Relaxed structures: Pnma ThS2(100) on Fd-3m Si(100)

2 cells of ThS2(100) on 5 of Si(100), with [010] along [01-3]; the film is strained by +0.2% and −0.4% in the plane and +0.2% along its normal. The learned potential PET-MAD placed the film on the substrate, for up to three pairs of terminations. DFT then relaxed up to 6 Å on each side of the interface, with the rest of the substrate held and the rest of the film rigid, and the same atoms of each slab alone.

The interface (10 H, 56 S, 85 Si and 28 Th atoms), relaxed in r2SCAN+rVV10:
179
Lattice="3.8403 7.6806 0 -7.6806 3.8403 0 0 0 64" pbc="T T F"
H -1.918 1.659 7.367
H -5.758 5.5 7.367
H -1.918 5.5 7.367
H 1.923 5.5 7.367
H -1.918 9.34 7.367
H -5.766 3.691 8.517
H -1.926 3.691 8.517
H -5.766 7.531 8.517
H -1.926 7.531 8.517
H 1.915 7.531 8.517
Si -1.92 2.223 8.74
Si -5.761 6.063 8.74
Si -1.92 6.063 8.74
Si 1.92 6.063 8.74
Si -1.92 9.904 8.74
Si -0.001 1.895 10.031
Si -3.842 5.736 10.031
Si -0.001 5.736 10.031
Si -3.842 9.576 10.031
Si -0.001 9.576 10.031
Si -3.84 3.818 11.388
Si 0 3.818 11.388
Si -3.84 7.658 11.388
Si 0 7.658 11.388
Si -3.84 11.498 11.388
Si -5.761 3.842 12.744
Si -1.921 3.842 12.744
Si 1.92 3.842 12.744
Si -1.921 7.683 12.744
Si 1.92 7.683 12.744
Si -1.92 1.92 14.099
Si -5.76 5.76 14.099
Si -1.92 5.76 14.099
Si 1.92 5.76 14.099
Si -1.92 9.601 14.099
Si -3.84 1.92 15.456
Si 0 1.92 15.456
Si -3.84 5.76 15.456
Si 0 5.76 15.456
Si -3.84 9.601 15.456
Si 0 0 16.814
Si -3.84 3.84 16.814
Si 0 3.84 16.814
Si -3.84 7.681 16.814
Si 0 7.681 16.814
Si -5.76 3.84 18.172
Si -1.92 3.84 18.172
Si 1.92 3.84 18.172
Si -1.92 7.681 18.172
Si 1.92 7.681 18.172
Si -1.92 1.92 19.53
Si -5.76 5.76 19.53
Si -1.92 5.76 19.53
Si 1.92 5.76 19.53
Si -1.92 9.601 19.53
Si -3.84 1.92 20.887
Si 0 1.92 20.887
Si -3.84 5.76 20.887
Si 0 5.76 20.887
Si -3.84 9.601 20.887
Si 0 0 22.245
Si -3.84 3.84 22.245
Si 0 3.84 22.245
Si -3.84 7.681 22.245
Si 0 7.681 22.245
Si -5.76 3.84 23.603
Si -1.92 3.84 23.603
Si 1.92 3.84 23.603
Si -1.92 7.681 23.603
Si 1.92 7.681 23.603
Si -1.92 1.92 24.961
Si -5.76 5.76 24.961
Si -1.92 5.76 24.961
Si 1.92 5.76 24.961
Si -1.92 9.601 24.961
Si -0.02 1.86 26.293
Si -3.831 1.969 26.304
Si -0.017 5.715 26.323
Si -3.825 5.815 26.3
Si -3.835 9.621 26.369
Si -0.116 3.727 27.647
Si -0.023 7.698 27.592
Si -3.735 3.923 27.651
Si -3.785 7.691 27.723
Si 3.782 7.709 27.769
Si 1.857 3.835 28.862
Si -5.676 3.863 28.928
Si -1.831 7.577 29.097
Si 1.776 7.812 29.075
Si -1.927 3.833 29.203
Si 1.196 5.753 30.026
Si -1.214 9.626 30.094
Si -5.652 5.788 30.256
Si -2.693 1.955 30.53
Si -1.173 5.728 30.522
S 0.24 1.822 31.404
S 2.639 5.308 31.582
S -4.122 5.892 31.956
S -2.011 9.89 32.162
Th -1.843 7.229 33.248
Th 3.277 7.397 33.343
Th -3.629 3.473 33.358
Th 1.401 3.484 33.4
S 0.634 6.251 33.862
S -1.222 2.405 34.001
S -5.86 4.63 34.745
S -3.923 8.492 34.737
S -0.455 9.094 35.246
S -2.35 5.295 35.259
S 0.767 3.779 36.09
S 2.674 7.589 36.054
Th 0.234 6.431 36.805
Th -1.659 2.576 36.865
Th -4.531 6.397 36.906
Th -2.609 10.233 36.901
S -4.052 3.758 37.659
S -2.132 7.598 37.659
S 0.52 1.46 38.461
S 2.44 5.3 38.461
S -1.053 4.667 38.887
S 0.867 8.507 38.887
S -4.163 6.204 39.688
S -2.243 10.044 39.688
Th -3.678 3.557 40.489
Th 1.121 3.556 40.499
Th -1.758 7.397 40.489
Th 3.041 7.396 40.499
S -1.283 2.364 41.302
S 0.637 6.204 41.302
S -5.854 4.664 42.102
S -3.934 8.505 42.102
S -2.359 5.299 42.528
S -0.439 9.139 42.528
S 0.751 3.76 43.328
S 2.671 7.6 43.328
Th -1.652 2.569 44.132
Th -4.535 6.407 44.141
Th 0.268 6.409 44.132
Th -2.615 10.247 44.141
S -4.052 3.758 44.941
S -2.132 7.598 44.941
S 0.52 1.46 45.743
S 2.44 5.3 45.743
S -1.053 4.667 46.17
S 0.867 8.507 46.17
S -4.163 6.204 46.971
S -2.243 10.044 46.971
Th -3.678 3.557 47.772
Th 1.121 3.556 47.781
Th -1.758 7.397 47.772
Th 3.041 7.396 47.781
S -1.283 2.364 48.585
S 0.637 6.204 48.585
S -5.854 4.664 49.384
S -3.934 8.505 49.384
S -2.359 5.299 49.81
S -0.439 9.139 49.81
S 0.751 3.76 50.61
S 2.671 7.6 50.61
Th -1.693 2.583 51.314
Th 0.227 6.423 51.314
Th -4.549 6.404 51.482
Th -2.629 10.245 51.482
S -4.063 3.76 52.31
S -2.143 7.6 52.31
S 0.565 1.449 52.859
S 2.485 5.289 52.859
S -1.097 4.68 53.364
S 0.823 8.52 53.364
S -4.231 6.246 54.553
S -2.31 10.086 54.553
Th 1.005 3.623 54.809
Th 2.925 7.463 54.809
Th -3.34 3.391 55.144
Th -1.419 7.231 55.144
S -0.662 2.057 56.217
S 1.258 5.898 56.217
S -2.062 5.155 56.734
S -0.141 8.995 56.734

The strained slab of Pnma ThS2(100) alone (56 S and 28 Th atoms), relaxed in r2SCAN+rVV10:
84
Lattice="3.8403 7.6806 0 -7.6806 3.8403 0 0 0 38.4" pbc="T T F"
S 0.608 1.431 6.526
S 2.527 5.272 6.525
S -3.639 5.956 7.181
S -1.72 9.796 7.181
Th 1.443 3.414 8.134
Th 3.363 7.254 8.134
Th -3.742 3.607 8.515
Th -1.822 7.447 8.516
S -1.334 2.401 8.854
S 0.587 6.242 8.855
S -5.871 4.671 9.92
S -3.951 8.511 9.92
S -2.327 5.299 10.446
S -0.407 9.14 10.446
S 0.756 3.756 11.01
S 2.677 7.596 11.01
Th -1.641 2.555 11.848
Th 0.28 6.395 11.849
Th -4.557 6.415 11.989
Th -2.636 10.255 11.989
S -4.049 3.761 12.724
S -2.129 7.601 12.724
S 0.523 1.463 13.526
S 2.443 5.303 13.526
S -1.05 4.67 13.953
S 0.87 8.51 13.953
S -4.16 6.207 14.753
S -2.24 10.047 14.753
Th -3.675 3.559 15.554
Th 1.124 3.559 15.564
Th -1.755 7.4 15.554
Th 3.044 7.399 15.564
S -1.28 2.367 16.367
S 0.64 6.207 16.367
S -5.851 4.667 17.167
S -3.931 8.508 17.167
S -2.356 5.302 17.593
S -0.436 9.142 17.593
S 0.754 3.763 18.393
S 2.674 7.603 18.393
Th -1.649 2.572 19.197
Th -4.532 6.41 19.206
Th 0.271 6.412 19.197
Th -2.612 10.25 19.206
S -4.049 3.761 20.007
S -2.129 7.601 20.007
S 0.523 1.463 20.808
S 2.443 5.303 20.808
S -1.05 4.67 21.235
S 0.87 8.51 21.235
S -4.16 6.207 22.036
S -2.24 10.047 22.036
Th -3.675 3.559 22.837
Th 1.124 3.559 22.846
Th -1.755 7.4 22.837
Th 3.044 7.399 22.846
S -1.28 2.367 23.65
S 0.64 6.207 23.65
S -5.851 4.667 24.45
S -3.931 8.508 24.45
S -2.356 5.302 24.876
S -0.436 9.142 24.876
S 0.754 3.763 25.675
S 2.674 7.603 25.675
Th -1.69 2.586 26.379
Th 0.23 6.426 26.379
Th -4.546 6.407 26.547
Th -2.626 10.247 26.547
S -4.06 3.763 27.375
S -2.14 7.603 27.375
S 0.568 1.452 27.924
S 2.488 5.292 27.924
S -1.094 4.683 28.429
S 0.826 8.523 28.429
S -4.228 6.249 29.619
S -2.307 10.089 29.619
Th 1.008 3.626 29.874
Th 2.928 7.466 29.874
Th -3.337 3.394 30.209
Th -1.416 7.234 30.209
S -0.659 2.06 31.282
S 1.261 5.901 31.282
S -2.058 5.158 31.799
S -0.138 8.998 31.799
